Relaxed point defects in BaCa4Cu2N4 (P4/ncc)

Each is one defect in a periodic cell, named by the atoms that it adds and removes. Nearby atoms may have rearranged, and its site needn't be the most stable one. Unless it was free, the lattice is the bulk crystal's, which may come from another functional.

One interstitial Ba atom (Ba9Ca32Cu16N32, charge +1, atomic moments summing to 0.3 μB), relaxed in r2SCAN:
89
Lattice="8.2294 8.2294 0 -8.2294 8.2294 0 0 0 12.4182" pbc="T T T"
Ca 3.394 7.159 1.037
Ca 7.17 8.919 1.04
Ca -3.076 11.612 1.04
Ca 0.707 13.37 1.039
Ca -3.043 3.419 1.064
Ca 0.666 5.174 1.063
Ca -4.802 7.132 1.065
Ca -1.086 8.887 1.066
N -0.583 3.08 1.244
N 1.007 7.638 1.243
N -3.549 9.224 1.246
N 3.096 12.902 1.245
N 3.075 4.68 1.302
N -7.214 7.622 1.306
N 4.69 9.24 1.304
N -0.594 11.297 1.308
Ba -6.183 10.269 1.916
Ba 2.051 10.268 1.917
Cu -0.818 3.283 3.063
Cu 3.282 4.913 3.124
Cu 0.81 7.405 3.062
Cu -3.316 9.026 3.066
Cu 4.925 9.027 3.125
Cu -0.823 11.509 3.13
Cu 3.296 13.141 3.065
Ba -2.064 14.379 3.14
Cu 0.813 15.624 3.13
Ba -2.063 6.156 4.202
N -1.045 3.509 4.882
N -4.703 5.129 4.885
N 3.658 5.209 4.921
N 0.573 7.175 4.881
N 5.238 8.621 4.914
N -3.087 8.792 4.885
N -1.133 11.897 4.922
N 0.427 15.316 4.923
Ca -0.68 1.023 5.069
Ca 1.054 4.778 5.064
Ca -5.187 7.523 5.065
Ca 3.059 7.53 5.065
Ca -0.692 9.275 5.066
Ca -3.45 11.28 5.069
Ca 4.792 11.261 5.062
Ca 1.038 12.998 5.07
Ba -2.063 14.389 6.321
Ca -1.082 3.4 7.246
Ca -4.809 5.164 7.248
Ca 0.682 7.136 7.247
Ca -3.051 8.898 7.249
Ca 3.286 5.13 7.339
Ca 5.144 9.026 7.341
Ca -1.053 11.507 7.343
Ca 0.814 15.393 7.342
N -0.613 0.928 7.448
N 0.975 4.653 7.445
N -5.109 7.644 7.445
N 3.145 7.605 7.443
N -0.569 9.198 7.447
N 4.671 11.333 7.443
N -3.528 11.359 7.449
N 0.954 12.917 7.447
Ba -6.185 10.263 8.184
Ba 2.048 10.267 8.183
Cu 0.777 4.887 9.276
Cu -4.924 7.407 9.276
Cu 3.328 7.404 9.275
Cu -0.808 9.009 9.278
Cu 7.414 8.96 9.279
Cu 4.916 11.524 9.274
Cu -3.325 11.55 9.28
Cu 0.759 13.117 9.277
Ba -2.065 6.153 10.439
Ba -2.066 14.377 10.662
N -3.095 3.506 11.089
N 0.574 5.12 11.09
N -4.714 7.182 11.092
N 3.498 7.225 11.1
N -1.037 8.795 11.093
N 7.238 8.81 11.105
N -3.142 11.717 11.104
N 0.6 13.302 11.102
Ca -0.687 3.028 11.285
Ca 3.023 4.791 11.314
Ca -7.158 7.511 11.316
Ca 1.054 7.534 11.285
Ca -3.447 9.271 11.288
Ca 4.8 9.288 11.316
Ca -0.706 11.242 11.318
Ca 3.046 13.002 11.285

One interstitial Ca atom (Ba8Ca33Cu16N32, charge +2), loosely relaxed in r2SCAN:
89
Lattice="8.2294 8.2294 0 -8.2294 8.2294 0 0 0 12.4182" pbc="T T T"
Ca 0.669 5.166 1.043
Ca -1.092 8.879 1.044
Ca -3.083 11.579 1.048
Ca -3.048 3.398 1.054
Ca -4.812 7.117 1.058
Ca 3.384 7.145 1.055
Ca 7.157 8.905 1.074
Ca 0.701 13.372 1.067
N -0.582 3.078 1.248
N 0.997 7.636 1.238
N -3.558 9.201 1.24
N 3.093 12.881 1.248
N 3.08 4.667 1.285
N -7.24 7.599 1.316
N 4.692 9.205 1.32
N -0.6 11.287 1.304
Ba -6.193 10.248 1.921
Ba 2.055 10.265 1.922
Cu -0.817 3.297 3.063
Cu 3.403 4.946 3.072
Cu 0.805 7.408 3.057
Cu 4.971 8.871 3.117
Cu -3.31 9.025 3.059
Cu -0.881 11.666 3.084
Cu 3.306 13.125 3.063
Cu 0.692 15.58 3.124
Ca -2.185 14.266 3.584
Ba -2.073 6.153 4.19
N -1.236 12.183 4.844
N -1.048 3.519 4.881
N -4.695 5.133 4.877
N 3.818 5.277 4.859
N 0.574 7.172 4.875
N 5.283 8.496 4.914
N -3.057 8.811 4.873
N 0.437 15.349 4.949
Ca 1.055 4.781 5.039
Ca -5.179 7.535 5.047
Ca -0.678 9.264 5.038
Ca 4.793 11.257 5.04
Ca 1.02 13.055 5.048
Ca -0.689 1.008 5.058
Ca 3.081 7.522 5.056
Ca -3.437 11.308 5.057
Ba 6.217 6.229 6.52
Ca -1.084 3.394 7.241
Ca -4.817 5.177 7.233
Ca 0.695 7.135 7.24
Ca -3.027 8.917 7.234
Ca 3.284 5.138 7.307
Ca 5.134 9.059 7.338
Ca -1.061 11.514 7.303
Ca 0.867 15.421 7.342
N 0.984 4.646 7.417
N -5.07 7.659 7.433
N -0.539 9.222 7.411
N 4.662 11.35 7.423
N -3.514 11.393 7.446
N 0.911 12.95 7.445
N -0.63 0.908 7.46
N 3.173 7.595 7.451
Ba -6.175 10.275 8.19
Ba 2.042 10.28 8.196
Cu 0.775 4.881 9.256
Cu -4.915 7.416 9.271
Cu 3.366 7.383 9.278
Cu 7.399 8.936 9.286
Cu -0.786 9.017 9.253
Cu 4.909 11.531 9.263
Cu -3.311 11.578 9.276
Cu 0.711 13.142 9.277
Ba -2.071 6.146 10.436
Ba -2.068 14.378 10.626
N -3.107 3.5 11.079
N 0.565 5.103 11.069
N -4.719 7.185 11.086
N 3.518 7.202 11.107
N -1.024 8.79 11.063
N 7.216 8.782 11.116
N -3.127 11.729 11.104
N 0.571 13.316 11.108
Ca -0.697 3.005 11.289
Ca 3.022 4.784 11.309
Ca -7.168 7.506 11.327
Ca 1.066 7.518 11.276
Ca -3.443 9.271 11.278
Ca 4.799 9.279 11.327
Ca -0.709 11.242 11.317
Ca 3.03 13.001 11.288

One interstitial Cu atom (Ba8Ca32Cu17N32, charge +1), loosely relaxed in r2SCAN:
89
Lattice="8.2294 8.2294 0 -8.2294 8.2294 0 0 0 12.4182" pbc="T T T"
Ca 0.684 5.17 1.028
Ca -1.044 8.895 1.044
Ca -3.06 3.405 1.078
Ca -4.824 7.14 1.091
Ca 3.463 7.127 1.069
Ca 7.124 8.866 1.102
Ca -3.027 11.652 1.076
Ca 0.642 13.412 1.085
N 3.042 4.649 1.191
N 1.035 7.621 1.237
N -0.523 11.26 1.235
N -0.592 3.075 1.262
N -7.229 7.639 1.293
N -3.508 9.221 1.293
N 4.688 9.225 1.295
N 3.071 12.914 1.265
Ba -6.182 10.26 1.848
Ba 2.07 10.271 1.917
Cu 3.339 4.887 2.991
Cu -0.814 11.54 3.041
Cu -0.788 3.336 3.068
Cu 0.822 7.407 3.054
Cu -3.289 8.99 3.099
Cu 4.935 9.037 3.131
Cu 3.279 13.15 3.076
Cu 0.768 15.682 3.129
Cu -2.7 12.83 3.916
Ba -2.054 6.161 4.167
N 3.764 5.108 4.784
N -1.229 11.888 4.812
N -1 3.615 4.898
N -4.757 5.137 4.899
N 0.625 7.215 4.883
N -3.039 8.698 4.933
Ca 1.093 4.826 5.047
Ca 3.103 7.547 5.024
N 5.159 8.883 4.96
Ca 1.002 13.089 5.021
N 0.589 15.519 4.962
Ca -0.626 1.205 5.067
Ca -5.172 7.516 5.094
Ca -0.687 9.29 5.056
Ca 4.804 11.327 5.084
Ca -3.715 10.963 5.248
Ba 6.31 6.579 5.697
Ca 0.749 7.165 7.242
Ca -1.057 3.482 7.274
Ca -4.848 5.199 7.263
Ca 3.414 5.156 7.289
Ca -2.983 8.801 7.329
Ca -1.148 11.6 7.256
N -0.623 1.002 7.45
N 1.08 4.682 7.42
N 3.192 7.604 7.412
Ca 5.139 9.105 7.365
N -0.521 9.275 7.431
N 0.886 12.964 7.407
Ca 0.813 15.457 7.361
N -5.09 7.653 7.496
N -3.601 11.246 7.509
N 4.694 11.426 7.474
Ba 2.017 10.326 8.113
Ba 2.047 2.053 8.285
Cu 0.815 4.927 9.249
Cu -3.338 3.344 9.306
Cu -4.906 7.424 9.326
Cu 3.346 7.418 9.252
Cu -0.765 9.014 9.263
Cu 7.394 9.013 9.281
Cu -3.315 11.515 9.316
Cu 0.734 13.145 9.254
Ba -2.055 6.15 10.485
Ba -2.059 14.397 10.467
N -3.12 3.526 11.123
N 0.564 5.111 11.057
N -4.702 7.218 11.137
N 3.539 7.209 11.079
N -1.011 8.776 11.068
N 7.205 8.796 11.105
N -3.081 11.752 11.116
N 0.566 13.358 11.083
Ca -0.716 3.019 11.313
Ca 3.042 4.79 11.281
Ca -7.166 7.531 11.339
Ca 1.097 7.525 11.284
Ca -3.413 9.288 11.336
Ca 4.788 9.299 11.334
Ca -0.672 11.252 11.305
Ca 3.014 13.033 11.319

N in place of one Ba atom (Ba7Ca32Cu16N33, charge +1, atomic moments summing to 1.3 μB), loosely relaxed in r2SCAN:
88
Lattice="8.2294 8.2294 0 -8.2294 8.2294 0 0 0 12.4182" pbc="T T T"
N 0.493 2.729 0.844
Ca -3.08 3.493 1.074
Ca 3.551 7.259 1.069
Ca -0.987 8.818 1.084
Ca 7.28 8.868 1.061
Ca 0.64 13.283 1.073
Ca 0.925 5.154 1.156
Ca -4.968 7.27 1.164
Ca -3.203 11.475 1.163
N 3.315 4.92 1.31
N 1.133 7.614 1.308
N -3.347 9.029 1.314
N 4.815 9.332 1.285
N -0.647 11.227 1.3
N 3.069 12.903 1.297
N 0.818 15.598 1.289
N -0.611 3.098 1.355
Ba 2.065 10.277 1.992
Cu -4.919 4.921 3.108
Cu 3.38 4.992 3.112
Cu 0.851 7.399 3.122
Cu -3.257 8.963 3.111
Cu 5 9.099 3.103
Cu -0.85 11.493 3.101
Cu 0.734 15.552 3.097
Cu -0.883 3.338 3.178
Ba -2.046 14.384 4.213
Ba -2.086 6.22 4.28
N -1.036 3.575 4.941
N 3.537 5.135 4.933
N -4.697 5.17 4.926
N 0.599 7.199 4.932
N -3.105 8.818 4.939
N 5.154 8.838 4.918
N -1.058 11.759 4.905
N 0.568 15.431 4.929
Ca -0.651 1.058 5.121
Ca 1.1 4.796 5.134
Ca -5.227 7.59 5.105
Ca 3.072 7.557 5.124
Ca -0.68 9.297 5.122
Ca -3.478 11.249 5.112
Ca 4.769 11.292 5.142
Ca 1.069 13.021 5.109
Ca -1.07 3.445 7.318
Ca -4.81 5.21 7.301
Ca 3.443 5.197 7.33
Ca 0.699 7.164 7.31
Ca -3.044 8.913 7.325
Ca 5.2 8.93 7.305
Ca -1.091 11.663 7.293
Ca 0.675 15.371 7.31
N -0.559 1.042 7.481
N 1.028 4.698 7.524
N -5.146 7.663 7.504
N 3.112 7.657 7.487
N -0.579 9.256 7.486
N -3.545 11.322 7.501
N 4.697 11.344 7.514
N 1.015 12.915 7.471
Ba -6.157 10.278 8.221
Ba 2.05 10.299 8.189
Cu -3.296 3.344 9.328
Cu 0.819 4.927 9.348
Cu -4.945 7.43 9.33
Cu 3.351 7.44 9.305
Cu -0.789 9.007 9.304
Cu 7.436 9.002 9.285
Cu -3.334 11.501 9.331
Cu 0.777 13.111 9.293
Ba -2.05 6.187 10.526
Ba -2.066 14.358 10.564
N 3.586 7.236 11.12
N -0.987 8.761 11.122
N 7.207 8.791 11.101
N 0.562 13.273 11.111
Ca -0.643 3.026 11.15
N -3.046 3.569 11.151
N 0.605 5.145 11.177
N -4.768 7.219 11.156
N -3.155 11.667 11.157
Ca 3.076 4.791 11.34
Ca -7.199 7.482 11.321
Ca 1.125 7.522 11.328
Ca 4.852 9.343 11.307
Ca -0.751 11.205 11.334
Ca 3.034 13.053 11.342
Ca -3.428 9.224 11.352

N in place of one Ba atom (Ba7Ca32Cu16N33, charge -1, atomic moments summing to 1.3 μB), loosely relaxed in r2SCAN:
88
Lattice="8.2294 8.2294 0 -8.2294 8.2294 0 0 0 12.4182" pbc="T T T"
N 0.471 2.74 0.897
Ca -3.089 3.492 1.072
Ca 3.539 7.251 1.079
Ca -1.008 8.828 1.086
Ca 7.295 8.918 1.082
Ca 0.65 13.287 1.079
Ca 0.981 5.144 1.159
Ca -4.995 7.285 1.167
Ca -3.203 11.447 1.175
N -0.662 3.195 1.339
N 3.347 4.908 1.285
N 1.126 7.624 1.3
N -3.363 9.016 1.285
N 4.797 9.348 1.28
N -0.6 11.212 1.295
N 3.068 12.903 1.29
N 0.803 15.614 1.273
Ba 2.05 10.265 1.999
Cu 3.381 4.98 3.112
Cu 0.842 7.391 3.113
Cu -3.266 8.953 3.105
Cu 4.992 9.108 3.098
Cu -0.832 11.493 3.1
Cu 3.313 13.143 3.103
Cu 0.723 15.566 3.1
Cu -0.882 3.38 3.183
Ba -2.06 14.37 4.186
Ba -2.081 6.238 4.265
N -4.693 5.153 4.922
N 0.584 7.199 4.928
N 5.153 8.831 4.917
N -1.055 11.77 4.914
N -1.015 3.561 4.955
N 3.549 5.135 4.96
N -3.095 8.781 4.957
N 0.551 15.424 4.95
Ca -0.654 1.054 5.117
Ca 1.123 4.797 5.125
Ca 3.067 7.534 5.117
Ca -5.237 7.588 5.098
Ca -0.697 9.31 5.115
Ca -3.476 11.232 5.102
Ca 4.791 11.287 5.136
Ca 1.058 13.035 5.11
Ca -1.061 3.436 7.31
Ca -4.827 5.214 7.291
Ca 3.46 5.191 7.31
Ca 0.712 7.155 7.294
Ca -3.036 8.904 7.302
Ca 5.201 8.93 7.291
Ca -1.104 11.647 7.282
Ca 0.674 15.363 7.299
N -0.558 1.04 7.482
N 1.033 4.693 7.521
N -5.154 7.665 7.497
N 3.109 7.669 7.484
N -0.555 9.249 7.479
N -3.555 11.301 7.502
N 4.693 11.346 7.508
N 1.015 12.891 7.474
Ba -6.149 10.275 8.214
Ba 2.051 10.289 8.18
Cu -3.308 3.344 9.323
Cu 0.817 4.93 9.344
Cu -4.946 7.426 9.323
Cu 3.362 7.453 9.3
Cu -0.772 8.995 9.294
Cu 7.433 9.016 9.291
Cu -3.324 11.501 9.331
Cu 0.761 13.101 9.291
Ba -2.056 6.193 10.569
Ba -2.061 14.356 10.619
N -3.061 3.573 11.143
N -4.761 7.213 11.145
N 3.586 7.246 11.116
N -0.979 8.748 11.11
N 7.212 8.817 11.109
N 0.556 13.271 11.11
Ca -0.652 3.044 11.179
N 0.609 5.137 11.172
N -3.131 11.678 11.156
Ca -7.2 7.486 11.344
Ca 1.125 7.512 11.34
Ca 4.854 9.337 11.321
Ca -0.749 11.197 11.348
Ca 3.025 13.067 11.343
Ca 3.093 4.784 11.369
Ca -3.432 9.235 11.371

N in place of one Ba atom (Ba7Ca32Cu16N33, charge -3), loosely relaxed in r2SCAN:
88
Lattice="8.2294 8.2294 0 -8.2294 8.2294 0 0 0 12.4182" pbc="T T T"
N 0.408 2.806 1.081
Ca -3.121 3.536 1.071
Ca 3.545 7.247 1.081
Ca -1.006 8.796 1.092
Ca 7.379 9.022 1.135
Ca 0.618 13.293 1.077
Ca 0.951 5.052 1.188
Ca -4.985 7.279 1.161
Ca -3.203 11.44 1.16
N -0.875 3.254 1.279
N 3.387 4.92 1.283
N 1.141 7.637 1.301
N -3.359 9.014 1.28
N 4.716 9.353 1.282
N -0.626 11.205 1.292
N 3.002 12.923 1.286
N 0.813 15.612 1.27
Ba 2.071 10.268 1.972
Cu -1.035 3.426 3.14
Cu 3.415 4.996 3.108
Cu 0.862 7.393 3.109
Cu -3.261 8.957 3.104
Cu 4.985 9.101 3.086
Cu -0.844 11.48 3.101
Cu 3.262 13.162 3.1
Cu 0.736 15.553 3.099
Ba -2.046 14.407 4.188
Ba -2.06 6.186 4.254
N -4.708 5.16 4.922
N 0.602 7.186 4.928
N 5.185 8.818 4.913
N -1.048 11.753 4.92
N 0.557 15.43 4.95
N -0.98 3.558 4.974
N 3.572 5.141 4.96
N -3.098 8.794 4.955
Ca -0.631 1.103 5.097
Ca 1.124 4.762 5.102
Ca 3.078 7.536 5.107
Ca -5.226 7.585 5.095
Ca -0.694 9.284 5.112
Ca -3.472 11.236 5.1
Ca 4.823 11.294 5.097
Ca 1.055 13.034 5.103
Ca -1.066 3.452 7.305
Ca -4.8 5.205 7.285
Ca 3.461 5.193 7.301
Ca 0.708 7.133 7.29
Ca -3.037 8.883 7.3
Ca 5.219 8.929 7.276
Ca -1.092 11.64 7.285
Ca 0.67 15.376 7.294
N -0.557 1.045 7.478
N 1.059 4.679 7.49
N -5.163 7.663 7.488
N 3.107 7.675 7.474
N -0.554 9.246 7.476
N -3.546 11.294 7.492
N 4.681 11.321 7.461
N 1.022 12.897 7.465
Ba -6.166 10.276 8.207
Ba 2.069 10.283 8.179
Cu -3.335 3.341 9.286
Cu 0.857 4.91 9.319
Cu -4.94 7.416 9.317
Cu 3.371 7.455 9.292
Cu -0.771 8.978 9.296
Cu 7.426 9.021 9.297
Cu -3.318 11.495 9.321
Cu 0.762 13.102 9.283
Ba -2.053 14.379 10.646
Ba -2.013 6.114 10.7
N -3.134 3.57 11.095
N 0.661 5.144 11.133
N -4.763 7.204 11.139
N 3.607 7.247 11.105
N -0.965 8.745 11.112
N 7.222 8.809 11.113
N -3.124 11.659 11.145
N 0.537 13.281 11.099
Ca -0.573 3.039 11.347
Ca 3 13.053 11.341
Ca 3.104 4.785 11.382
Ca -7.2 7.508 11.359
Ca 1.146 7.502 11.356
Ca -3.421 9.21 11.368
Ca 4.874 9.361 11.354
Ca -0.741 11.194 11.352

N in place of one Ba atom (Ba7Ca32Cu16N33, charge -5), loosely relaxed in r2SCAN:
88
Lattice="8.2294 8.2294 0 -8.2294 8.2294 0 0 0 12.4182" pbc="T T T"
Ca -3.059 3.481 1.021
Ca 3.481 7.173 1.019
Ca -1.056 8.863 1.021
Ca 0.631 13.401 1.022
Ca 0.841 5.082 1.18
Ca -4.954 7.261 1.182
Ca 7.264 9.072 1.181
Ca -3.148 11.503 1.179
N -0.725 3.282 1.34
N 3.28 4.839 1.341
N -7.395 7.505 1.34
N 1.068 7.636 1.327
N -3.389 9.063 1.342
N 4.708 9.297 1.331
N -0.591 11.275 1.332
N 3.043 12.934 1.33
Ba 2.057 10.286 1.87
Cu 0.817 7.418 3.133
Cu 4.927 9.046 3.136
Cu -0.809 11.528 3.136
Cu 3.298 13.154 3.135
Cu -0.858 3.374 3.155
Cu 3.374 4.975 3.155
Cu -3.253 8.971 3.156
Cu 0.744 15.599 3.154
Ba -2.057 6.174 4.263
Ba 6.172 6.171 4.266
N 0.558 7.177 4.949
N -1.023 3.542 5.018
N 3.545 5.141 5.018
N -4.669 5.168 4.95
N -3.086 8.803 5.019
N 5.172 8.786 4.951
N -1.049 11.789 4.952
N 0.577 15.433 5.017
Ca 3.041 7.519 5.125
Ca -0.708 9.306 5.126
Ca 4.828 11.269 5.124
Ca 1.078 13.056 5.126
Ca -0.632 1.088 5.164
Ca 1.092 4.75 5.162
Ca -5.2 7.593 5.163
Ca -3.476 11.258 5.161
Ca -4.787 5.178 7.313
Ca 0.68 7.171 7.312
Ca 5.178 8.907 7.312
Ca -1.058 11.669 7.315
Ca -1.077 3.413 7.375
Ca 3.416 5.196 7.375
Ca -3.032 8.932 7.376
Ca 0.706 15.381 7.373
N -0.627 0.979 7.549
N 0.981 4.746 7.546
N -5.09 7.601 7.548
N 3.07 7.667 7.468
N -0.559 9.279 7.47
N 4.681 11.298 7.467
N -3.482 11.365 7.544
N 1.052 12.908 7.47
Ba 2.055 10.288 8.238
Ba -6.17 10.287 8.332
Cu 3.351 7.476 9.298
Cu -0.757 8.996 9.3
Cu 4.873 11.579 9.298
Cu 0.767 13.104 9.3
Cu 0.745 5.015 9.365
Cu -4.859 7.331 9.367
Cu 7.33 8.974 9.367
Cu -3.215 11.597 9.363
Ba -2.058 6.172 10.744
Ba -2.061 14.395 10.739
N 2.057 2.057 10.864
N -3.239 3.578 11.098
N 3.576 7.363 11.098
N -0.88 8.769 11.099
N 0.537 13.223 11.099
N 0.561 5.21 11.215
N -4.676 7.133 11.218
N 7.132 8.788 11.217
N -3.02 11.783 11.213
Ca 1.151 7.477 11.347
Ca -0.176 2.912 11.39
Ca 2.911 4.282 11.39
Ca -7.027 8.055 11.39
Ca -3.939 9.43 11.391
Ca 4.867 9.385 11.351
Ca -0.755 11.196 11.351
Ca 2.964 13.099 11.351

N in place of one Ba atom (Ba7Ca32Cu16N33, charge -2, atomic moments summing to 0.7 μB), loosely relaxed in r2SCAN:
88
Lattice="8.2294 8.2294 0 -8.2294 8.2294 0 0 0 12.4182" pbc="T T T"
N 0.452 2.783 0.954
Ca -3.09 3.513 1.08
Ca 3.53 7.248 1.085
Ca -1.007 8.811 1.099
Ca 7.338 8.971 1.075
Ca 0.636 13.285 1.078
Ca 0.95 5.067 1.199
Ca -4.987 7.282 1.164
Ca -3.21 11.442 1.174
N -0.794 3.164 1.282
N 3.373 4.917 1.289
N 1.126 7.622 1.308
N -3.357 9.008 1.284
N 4.752 9.341 1.287
N -0.621 11.21 1.298
N 3.038 12.915 1.287
N 0.807 15.609 1.265
Ba 2.065 10.269 1.976
Cu -0.934 3.487 3.129
Cu 3.4 4.998 3.114
Cu 0.853 7.394 3.12
Cu -3.26 8.955 3.107
Cu 4.983 9.104 3.096
Cu -0.839 11.483 3.106
Cu 3.283 13.156 3.102
Cu 0.737 15.56 3.093
Ba -2.048 14.396 4.188
Ba -2.066 6.217 4.282
N -4.706 5.16 4.923
N 0.602 7.199 4.94
N 5.176 8.838 4.918
N -1.05 11.758 4.924
N 0.565 15.431 4.946
N -0.998 3.561 4.951
N 3.56 5.15 4.965
N -3.097 8.805 4.96
Ca -0.633 1.092 5.089
Ca 1.124 4.787 5.119
Ca 3.078 7.544 5.113
Ca -5.223 7.591 5.095
Ca -0.692 9.295 5.118
Ca -3.474 11.246 5.101
Ca 4.81 11.301 5.116
Ca 1.056 13.034 5.101
Ca -1.056 3.448 7.3
Ca -4.812 5.206 7.29
Ca 3.461 5.191 7.311
Ca 0.713 7.148 7.3
Ca -3.037 8.898 7.303
Ca 5.218 8.931 7.286
Ca -1.089 11.646 7.292
Ca 0.674 15.379 7.294
N -0.549 1.051 7.469
N 1.049 4.69 7.51
N -5.152 7.658 7.493
N 3.112 7.673 7.482
N -0.557 9.247 7.488
N -3.541 11.303 7.499
N 4.696 11.336 7.482
N 1.021 12.903 7.466
Ba -6.154 10.281 8.202
Ba 2.059 10.289 8.181
Cu -3.314 3.341 9.302
Cu 0.831 4.92 9.337
Cu -4.943 7.416 9.32
Cu 3.357 7.45 9.301
Cu -0.774 8.986 9.306
Cu 7.432 9.014 9.281
Cu -3.32 11.491 9.331
Cu 0.768 13.106 9.287
Ba -2.038 6.158 10.624
Ba -2.064 14.361 10.631
N -3.094 3.567 11.117
N -4.768 7.203 11.143
N 3.584 7.235 11.113
N -0.975 8.745 11.121
N 7.192 8.788 11.091
N 0.55 13.273 11.103
Ca -0.625 3.015 11.249
N 0.62 5.13 11.159
N -3.135 11.658 11.157
Ca -7.204 7.493 11.344
Ca 4.845 9.342 11.34
Ca 3.014 13.051 11.342
Ca 3.088 4.77 11.385
Ca 1.127 7.497 11.36
Ca -3.431 9.214 11.371
Ca -0.745 11.196 11.354

N in place of one Ba atom (Ba7Ca32Cu16N33, charge -4, atomic moments summing to 0.8 μB), loosely relaxed in r2SCAN:
88
Lattice="8.2294 8.2294 0 -8.2294 8.2294 0 0 0 12.4182" pbc="T T T"
Ca -3.063 3.484 1.024
Ca 3.482 7.176 1.027
Ca -1.053 8.863 1.025
Ca 0.631 13.395 1.026
Ca 0.847 5.081 1.191
Ca -4.957 7.267 1.191
Ca 7.261 9.076 1.191
Ca -3.147 11.499 1.187
N -0.726 3.288 1.339
N 3.286 4.838 1.34
N -7.404 7.504 1.34
N 1.066 7.628 1.328
N -3.388 9.062 1.341
N 4.715 9.296 1.329
N -0.598 11.28 1.33
N 3.047 12.946 1.328
Ba 2.058 10.282 1.868
Cu 0.817 7.413 3.134
Cu 4.929 9.046 3.134
Cu -0.813 11.529 3.134
Cu 3.299 13.158 3.134
Cu -0.857 3.371 3.151
Cu 3.372 4.971 3.152
Cu -3.255 8.975 3.154
Cu 0.744 15.603 3.152
Ba -2.057 6.177 4.261
Ba 6.168 6.171 4.264
N -4.672 5.166 4.949
N 0.557 7.176 4.949
N 5.169 8.786 4.949
N -1.048 11.789 4.949
N -1.016 3.539 5.008
N 3.541 5.132 5.01
N -3.091 8.806 5.011
N 0.58 15.441 5.007
Ca 3.039 7.519 5.125
Ca -0.704 9.307 5.124
Ca 4.823 11.267 5.122
Ca 1.079 13.052 5.124
Ca -0.639 1.089 5.163
Ca 1.093 4.755 5.162
Ca -5.197 7.59 5.163
Ca -3.473 11.255 5.161
Ca -4.787 5.173 7.311
Ca 0.679 7.172 7.311
Ca 5.172 8.906 7.31
Ca -1.057 11.669 7.312
Ca -1.08 3.414 7.376
Ca 3.418 5.197 7.375
Ca -3.027 8.931 7.375
Ca 0.704 15.379 7.375
N 3.072 7.66 7.472
N -0.561 9.276 7.473
N 4.686 11.301 7.47
N -3.48 11.367 7.548
N 1.046 12.916 7.473
N -0.628 0.976 7.553
N 0.978 4.745 7.552
N -5.086 7.598 7.555
Ba 2.057 10.285 8.232
Ba -6.166 10.285 8.325
Cu -3.352 3.352 9.299
Cu 3.353 7.468 9.301
Cu -0.759 8.994 9.3
Cu 0.765 13.108 9.301
Cu 0.749 5.015 9.367
Cu -4.859 7.331 9.369
Cu 7.329 8.976 9.368
Cu -3.215 11.596 9.364
Ba -2.056 6.173 10.748
Ba 6.167 6.167 10.759
N 2.055 2.057 10.873
N -3.237 3.58 11.098
N 3.579 7.352 11.101
N -0.877 8.766 11.099
N 0.533 13.226 11.099
N 0.567 5.204 11.213
N -4.681 7.144 11.215
N 7.133 8.796 11.212
N -3.018 11.779 11.209
Ca 1.157 7.479 11.348
Ca 4.857 9.385 11.349
Ca -0.746 11.189 11.349
Ca 2.961 13.1 11.349
Ca -0.185 2.913 11.384
Ca 2.916 4.294 11.388
Ca -7.028 8.047 11.383
Ca -3.931 9.435 11.388

N in place of one Ca atom (Ba8Ca31Cu16N33, charge +1, atomic moments summing to 1.4 μB), loosely relaxed in r2SCAN:
88
Lattice="8.2294 8.2294 0 -8.2294 8.2294 0 0 0 12.4182" pbc="T T T"
Ca -3.168 3.442 1.088
Ca -4.863 7.251 1.12
Ca 7.091 8.782 1.084
Ca 0.677 13.45 1.102
Ca 3.411 7.218 1.198
Ca -1.058 8.918 1.152
Ca -2.878 11.623 1.156
N -0.837 2.904 1.314
N -7.243 7.68 1.264
N -3.518 9.271 1.304
N 4.675 9.279 1.314
N -0.49 11.308 1.324
N 3.071 13.012 1.284
N 3.567 4.842 1.422
N 1.107 7.882 1.4
Ba 1.902 2.482 1.595
Ba 2.042 10.355 2.076
Cu -0.903 3.259 3.077
Cu -4.916 4.983 3.101
Cu -7.436 7.492 3.084
Cu 0.842 7.488 3.143
Cu -3.341 9.083 3.116
Cu 4.921 9.057 3.134
Cu -0.762 11.563 3.146
Cu 3.467 4.97 3.204
Ba -2.042 6.193 4.133
Ba -2.015 14.419 4.287
N -1.018 3.557 4.87
N -4.677 5.174 4.92
N 0.572 7.19 4.944
N -3.085 8.827 4.931
N 5.138 8.832 4.947
N 0.577 15.456 4.911
N 3.489 5.13 5.012
N -1.03 11.786 4.951
Ca -0.672 1.08 5.106
Ca 1.057 4.821 5.084
Ca -5.192 7.586 5.106
Ca -0.684 9.31 5.136
Ca 4.784 11.304 5.125
Ca 1.09 13.05 5.127
Ca 3.055 7.559 5.165
Ca -3.443 11.265 5.155
Ca -1.109 3.427 7.277
Ca -4.788 5.216 7.296
Ca 0.67 7.182 7.298
Ca -3.027 8.906 7.32
Ca 5.176 8.924 7.313
Ca -1.065 11.664 7.323
Ca 0.682 15.392 7.288
Ca 3.416 5.195 7.367
N -0.573 1.045 7.483
N 0.97 4.706 7.481
N -5.155 7.681 7.498
N 3.085 7.654 7.535
N -0.575 9.261 7.533
N -3.543 11.326 7.534
N 4.688 11.334 7.487
N 1.031 12.934 7.497
Ba -6.149 10.237 8.186
Ba 2.05 10.299 8.2
Cu 0.775 4.861 9.245
Cu -4.908 7.438 9.311
Cu 7.399 9.014 9.287
Cu 4.898 11.554 9.306
Cu 0.798 13.161 9.31
Cu 3.24 7.422 9.367
Cu -0.772 8.97 9.357
Cu -3.295 11.531 9.352
Ba -2.027 14.385 10.429
Ba -2.162 6.183 10.585
N -3.179 3.518 11.134
N 0.617 4.959 11.084
N -4.68 7.23 11.128
N 7.114 8.727 11.099
N 0.552 13.392 11.13
N 3.44 7.194 11.187
N -0.998 8.724 11.178
N -3.003 11.74 11.167
Ca -0.884 2.869 11.322
Ca -7.17 7.571 11.315
Ca -3.406 9.322 11.348
Ca -0.61 11.241 11.347
Ca 2.991 13.064 11.336
Ca 4.692 9.266 11.352
Ca 3.259 4.829 11.494
Ca 1.044 7.464 11.538
N 1.03 4.137 11.967
